Relaxed crystal structures

PbTiS3 (Pnma), relaxed in r2SCAN:
{"group": "Pnma", "cell": {"a": 8.857, "b": 3.634, "c": 13.734}, "sites": [["Pb", "4c", 0.4815, 0.75, 0.173], ["Ti", "4c", 0.1609, 0.25, 0.0492], ["S", "4c", 0.9875, 0.75, 0.1013], ["S", "4c", 0.3222, 0.75, 0.9909], ["S", "4c", 0.2594, 0.25, 0.2108]]}

SrPbTi2S6 (P21/m), relaxed in r2SCAN:
{"group": "P2_1/m", "cell": {"a": 8.599, "b": 3.658, "c": 13.648, "beta": 90.45}, "sites": [["Pb", "2e", 0.511, 0.75, 0.1867], ["Sr", "2e", 0.0467, 0.75, 0.3287], ["Ti", "2e", 0.1635, 0.25, 0.0462], ["Ti", "2e", 0.67, 0.25, 0.4396], ["S", "2e", 0.9854, 0.75, 0.1028], ["S", "2e", 0.3274, 0.75, 0.9944], ["S", "2e", 0.2666, 0.25, 0.2128], ["S", "2e", 0.4883, 0.75, 0.3992], ["S", "2e", 0.8288, 0.75, 0.5102], ["S", "2e", 0.7758, 0.25, 0.2882]]}

SrPbTiSnS6 (P21/m), relaxed in r2SCAN:
{"group": "P2_1/m", "cell": {"a": 8.659, "b": 3.745, "c": 13.875, "beta": 90.5}, "sites": [["Sr", "2e", 0.046, 0.25, 0.1657], ["Pb", "2e", 0.5176, 0.25, 0.3075], ["Ti", "2e", 0.3282, 0.25, 0.9428], ["Sn", "2e", 0.8302, 0.25, 0.5531], ["S", "2e", 0.2181, 0.25, 0.7949], ["S", "2e", 0.346, 0.25, 0.5027], ["S", "2e", 0.4953, 0.25, 0.0983], ["S", "2e", 0.7232, 0.25, 0.7224], ["S", "2e", 0.8264, 0.25, 0.9877], ["S", "2e", 0.9797, 0.25, 0.3917]]}

RbPbTiTaS6 (P21/m), relaxed in r2SCAN:
{"group": "P2_1/m", "cell": {"a": 8.883, "b": 3.588, "c": 14.808, "beta": 93.14}, "sites": [["Pb", "2e", 0.5041, 0.75, 0.1531], ["Rb", "2e", 0.0587, 0.75, 0.3227], ["Ti", "2e", 0.1597, 0.25, 0.05], ["Ta", "2e", 0.6546, 0.25, 0.4263], ["S", "2e", 0.9919, 0.75, 0.0956], ["S", "2e", 0.3187, 0.75, 0.9918], ["S", "2e", 0.2857, 0.25, 0.1953], ["S", "2e", 0.461, 0.75, 0.4049], ["S", "2e", 0.8156, 0.75, 0.4912], ["S", "2e", 0.7304, 0.25, 0.2846]]}

TlPbTiTaS6 (P21/m), relaxed in r2SCAN:
{"group": "P2_1/m", "cell": {"a": 8.943, "b": 3.573, "c": 14.313, "beta": 91.48}, "sites": [["Pb", "2e", 0.49, 0.75, 0.1602], ["Tl", "2e", 0.0339, 0.75, 0.3212], ["Ti", "2e", 0.1576, 0.25, 0.0507], ["Ta", "2e", 0.6598, 0.25, 0.4274], ["S", "2e", 0.9886, 0.75, 0.0983], ["S", "2e", 0.32, 0.75, 0.9916], ["S", "2e", 0.2707, 0.25, 0.2027], ["S", "2e", 0.4688, 0.75, 0.4013], ["S", "2e", 0.8168, 0.75, 0.4945], ["S", "2e", 0.7444, 0.25, 0.2813]]}

BaPbHfTiS6 (P21/m), relaxed in r2SCAN:
{"group": "P2_1/m", "cell": {"a": 8.838, "b": 3.754, "c": 13.971, "beta": 90.52}, "sites": [["Ba", "2e", 0.05, 0.25, 0.3304], ["Pb", "2e", 0.5167, 0.25, 0.1909], ["Hf", "2e", 0.8293, 0.25, 0.9518], ["Ti", "2e", 0.3381, 0.25, 0.5617], ["S", "2e", 0.2385, 0.25, 0.7101], ["S", "2e", 0.3348, 0.25, 0.9917], ["S", "2e", 0.4867, 0.25, 0.4013], ["S", "2e", 0.7183, 0.25, 0.7851], ["S", "2e", 0.8186, 0.25, 0.5047], ["S", "2e", 0.9872, 0.25, 0.1053]]}

KBaPb2Hf2TiTaS12 (Pm), relaxed in r2SCAN:
{"group": "Pm", "cell": {"a": 8.963, "b": 3.705, "c": 14.157, "beta": 90.72}, "sites": [["K", "1a", 0.0539, 0, 0.3305], ["Pb", "1a", 0.4985, 0, 0.166], ["Hf", "1a", 0.8347, 0, 0.9501], ["Ti", "1a", 0.3306, 0, 0.5649], ["S", "1a", 0.2416, 0, 0.7137], ["S", "1a", 0.3321, 0, 0.991], ["S", "1a", 0.481, 0, 0.4049], ["S", "1a", 0.7271, 0, 0.7835], ["S", "1a", 0.8167, 0, 0.5061], ["S", "1a", 0.9852, 0, 0.104], ["Ba", "1b", 0.9583, 0.5, 0.673], ["Pb", "1b", 0.4936, 0.5, 0.8038], ["Hf", "1b", 0.166, 0.5, 0.0512], ["Ta", "1b", 0.6603, 0.5, 0.4362], ["S", "1b", 0.753, 0.5, 0.291], ["S", "1b", 0.667, 0.5, 0.0025], ["S", "1b", 0.5145, 0.5, 0.6002], ["S", "1b", 0.2854, 0.5, 0.2111], ["S", "1b", 0.1833, 0.5, 0.501], ["S", "1b", 0.0162, 0.5, 0.8949]]}

KSrPb2Hf2TiTaS12 (Pm), relaxed in r2SCAN:
{"group": "Pm", "cell": {"a": 8.892, "b": 3.693, "c": 14.057, "beta": 90.41}, "sites": [["K", "1a", 0.048, 0, 0.3305], ["Pb", "1a", 0.5003, 0, 0.1696], ["Hf", "1a", 0.8374, 0, 0.9478], ["Ti", "1a", 0.3141, 0, 0.5662], ["S", "1a", 0.2213, 0, 0.7147], ["S", "1a", 0.3353, 0, 0.9906], ["S", "1a", 0.476, 0, 0.4077], ["S", "1a", 0.7328, 0, 0.7784], ["S", "1a", 0.8117, 0, 0.5147], ["S", "1a", 0.9838, 0, 0.1034], ["Sr", "1b", 0.9596, 0.5, 0.6743], ["Pb", "1b", 0.4979, 0.5, 0.8041], ["Hf", "1b", 0.1673, 0.5, 0.0502], ["Ta", "1b", 0.6564, 0.5, 0.4423], ["S", "1b", 0.7505, 0.5, 0.2953], ["S", "1b", 0.6671, 0.5, 0.0002], ["S", "1b", 0.4992, 0.5, 0.6019], ["S", "1b", 0.2839, 0.5, 0.212], ["S", "1b", 0.1672, 0.5, 0.5014], ["S", "1b", 0.0194, 0.5, 0.892]]}

KBaPb2Hf2TiTaS12 (P-1), relaxed in r2SCAN:
{"group": "P-1", "cell": {"a": 8.98, "b": 7.413, "c": 14.069, "alpha": 90.05, "beta": 90.63, "gamma": 90}, "sites": [["K", "2i", 0.0446, 0.1264, 0.3276], ["Ba", "2i", 0.0458, 0.6241, 0.3289], ["Pb", "2i", 0.4984, 0.1254, 0.1808], ["Pb", "2i", 0.5021, 0.625, 0.1857], ["Hf", "2i", 0.8344, 0.1247, 0.9505], ["Hf", "2i", 0.8328, 0.6249, 0.9501], ["Ta", "2i", 0.3273, 0.1143, 0.5607], ["Ti", "2i", 0.3446, 0.6143, 0.5674], ["S", "2i", 0.2428, 0.1221, 0.7121], ["S", "2i", 0.2462, 0.6223, 0.7106], ["S", "2i", 0.3339, 0.1251, 0.9941], ["S", "2i", 0.3329, 0.6252, 0.994], ["S", "2i", 0.4842, 0.1239, 0.4015], ["S", "2i", 0.4834, 0.6302, 0.4017], ["S", "2i", 0.7234, 0.1247, 0.7853], ["S", "2i", 0.7216, 0.6244, 0.7851], ["S", "2i", 0.8177, 0.1234, 0.5052], ["S", "2i", 0.8168, 0.6283, 0.5036], ["S", "2i", 0.9861, 0.1263, 0.1045], ["S", "2i", 0.9847, 0.6244, 0.1053]]}

KBaPb2Hf2TiTaS12 (P1), relaxed in r2SCAN:
{"group": "P1", "cell": {"a": 6.931, "b": 9.734, "c": 6.769, "alpha": 89.89, "beta": 89.89, "gamma": 89.85}, "sites": [["K", "1a", 0.0494, 0.2482, 0.9853], ["Ba", "1a", 0.4583, 0.7517, 0.4892], ["Pb", "1a", 0.9448, 0.7609, 0.0162], ["Pb", "1a", 0.5589, 0.2353, 0.5077], ["Hf", "1a", -0.001, -0.0066, 0.4984], ["Hf", "1a", 0.4911, 0.4927, 0.0022], ["Ti", "1a", 0.4995, -0.0041, -0.0114], ["Ta", "1a", -0.0053, 0.4884, 0.503], ["S", "1a", 0.4892, 0.2466, 0.0906], ["S", "1a", 0.01, 0.745, 0.5951], ["S", "1a", 0.514, 0.7548, 0.9452], ["S", "1a", 1.0018, 0.2546, 0.4361], ["S", "1a", 0.3076, 0.0407, 0.6994], ["S", "1a", 0.2073, 0.9576, 0.1965], ["S", "1a", 0.7245, 0.5351, 0.2883], ["S", "1a", 0.7955, 0.4671, 0.7838], ["S", "1a", 0.7095, 0.9733, 0.2861], ["S", "1a", 0.7851, 0.0358, 0.7942], ["S", "1a", 0.3074, 0.4609, 0.6854], ["S", "1a", 0.1979, 0.5506, 0.2044]]}

KBaPb2Hf2TiTaS12 (P-1), relaxed in r2SCAN:
{"group": "P-1", "cell": {"a": 8.834, "b": 7.406, "c": 14.214, "alpha": 90.11, "beta": 91.69, "gamma": 90.07}, "sites": [["K", "2i", 0.0521, 0.1253, 0.3236], ["Ba", "2i", 0.0504, 0.6226, 0.3227], ["Pb", "2i", 0.505, 0.1276, 0.1752], ["Pb", "2i", 0.5134, 0.6219, 0.1721], ["Hf", "2i", 0.8391, 0.1276, 0.9499], ["Ti", "2i", 0.83, 0.6266, 0.9517], ["Ta", "2i", 0.3311, 0.1197, 0.565], ["Hf", "2i", 0.3423, 0.6244, 0.5674], ["S", "2i", 0.2434, 0.1235, 0.7131], ["S", "2i", 0.2423, 0.6229, 0.7205], ["S", "2i", 0.3292, 0.1329, 0.994], ["S", "2i", 0.3286, 0.6159, 0.9941], ["S", "2i", 0.4734, 0.1138, 0.399], ["S", "2i", 0.4744, 0.6355, 0.3989], ["S", "2i", 0.7172, 0.1273, 0.7892], ["S", "2i", 0.72, 0.6229, 0.7954], ["S", "2i", 0.8245, 0.1181, 0.5021], ["S", "2i", 0.8246, 0.6329, 0.5021], ["S", "2i", 0.9915, 0.1322, 0.1029], ["S", "2i", 0.986, 0.6173, 0.0991]]}
